Relaxed structures: Pm-3m YZn(100) on Fm-3m BaTe(100)

2 cells of YZn(100) on 1 of BaTe(100), with [01-1] along [011]; the film is strained by −1.2% and −1.2% in the plane and +1.2% along its normal. The learned potential PET-MAD placed the film on the substrate, for up to three pairs of terminations. DFT then relaxed up to 6 Å on each side of the interface, with the rest of the substrate held and the rest of the film rigid, and the same atoms of each slab alone.

The interface (6 Ba, 6 Te, 8 Y and 8 Zn atoms), relaxed in r2SCAN+rVV10:
28
Lattice="4.9642 0 0 0 4.9642 0 0 0 46.08" pbc="T T F"
Te 0.005 0.005 6.622
Ba 2.488 2.485 6.701
Ba 0.006 0.006 10.102
Te 2.486 2.489 10.123
Te 0 0 13.624
Ba 2.482 2.482 13.624
Ba 0 0 17.135
Te 2.482 2.482 17.135
Ba 2.482 2.475 20.594
Te 0 4.957 20.606
Ba 0.001 4.942 23.967
Te 2.483 2.461 24.79
Y 0.001 2.458 27.181
Y 2.483 4.941 27.183
Zn 2.483 2.458 28.881
Zn 0.001 4.94 28.855
Y 0.001 2.458 30.669
Y 2.483 4.94 30.67
Zn 2.483 2.458 32.423
Zn 0.001 4.94 32.423
Y 0.001 2.458 34.22
Y 2.483 4.94 34.22
Zn 2.486 2.459 36.008
Zn 0.004 4.941 36.008
Y 0 2.452 37.816
Y 2.482 4.934 37.816
Zn 2.485 2.453 39.461
Zn 0.003 4.935 39.461

The strained slab of Pm-3m YZn(100) alone (8 Y and 8 Zn atoms), relaxed in r2SCAN+rVV10:
16
Lattice="4.9642 0 0 0 4.9642 0 0 0 25.6" pbc="T T F"
Y 0.001 2.453 6.671
Y 2.483 4.935 6.673
Zn 2.483 2.453 8.314
Zn 0.001 4.935 8.314
Y 0.001 2.453 10.158
Y 2.483 4.935 10.16
Zn 2.483 2.454 11.934
Zn 0.001 4.936 11.934
Y 0.001 2.454 13.731
Y 2.483 4.936 13.731
Zn 2.486 2.455 15.519
Zn 0.004 4.937 15.519
Y 0 2.448 17.326
Y 2.482 4.93 17.326
Zn 2.485 2.449 18.971
Zn 0.003 4.931 18.971

The interface (6 Ba, 6 Te, 8 Y and 8 Zn atoms), relaxed in r2SCAN+rVV10:
28
Lattice="4.9642 0 0 0 4.9642 0 0 0 46.08" pbc="T T F"
Te 0.005 0.005 6.854
Ba 2.488 2.485 6.933
Ba 0.006 0.006 10.334
Te 2.486 2.489 10.355
Te 0 0 13.856
Ba 2.482 2.482 13.856
Ba 0 0 17.367
Te 2.482 2.482 17.367
Te 0.006 0.004 20.863
Ba 2.488 2.486 20.851
Te 2.529 2.519 24.359
Ba 4.955 4.944 24.353
Zn 4.142 2.059 26.872
Zn 2.086 4.112 26.864
Y 1.744 1.715 28.48
Y 4.376 4.351 28.648
Zn 4.248 1.864 30.431
Zn 1.89 4.217 30.434
Y 1.827 1.798 32.201
Y 4.309 4.28 32.201
Zn 4.309 1.798 33.998
Zn 1.827 4.28 33.998
Y 1.827 1.796 35.774
Y 4.309 4.278 35.774
Zn 4.309 1.796 37.63
Zn 1.827 4.278 37.63
Y 1.827 1.79 39.294
Y 4.309 4.272 39.294

The strained slab of Pm-3m YZn(100) alone (8 Y and 8 Zn atoms), relaxed in r2SCAN+rVV10:
16
Lattice="4.9642 0 0 0 4.9642 0 0 0 25.6" pbc="T T F"
Zn 4.346 1.825 6.556
Zn 1.869 4.323 6.556
Y 1.865 1.835 8.248
Y 4.349 4.314 8.247
Zn 4.347 1.829 10.086
Zn 1.866 4.319 10.086
Y 1.865 1.832 11.878
Y 4.347 4.314 11.878
Zn 4.347 1.832 13.675
Zn 1.865 4.314 13.675
Y 1.865 1.83 15.45
Y 4.348 4.312 15.45
Zn 4.348 1.83 17.307
Zn 1.865 4.312 17.307
Y 1.865 1.825 18.971
Y 4.347 4.307 18.971
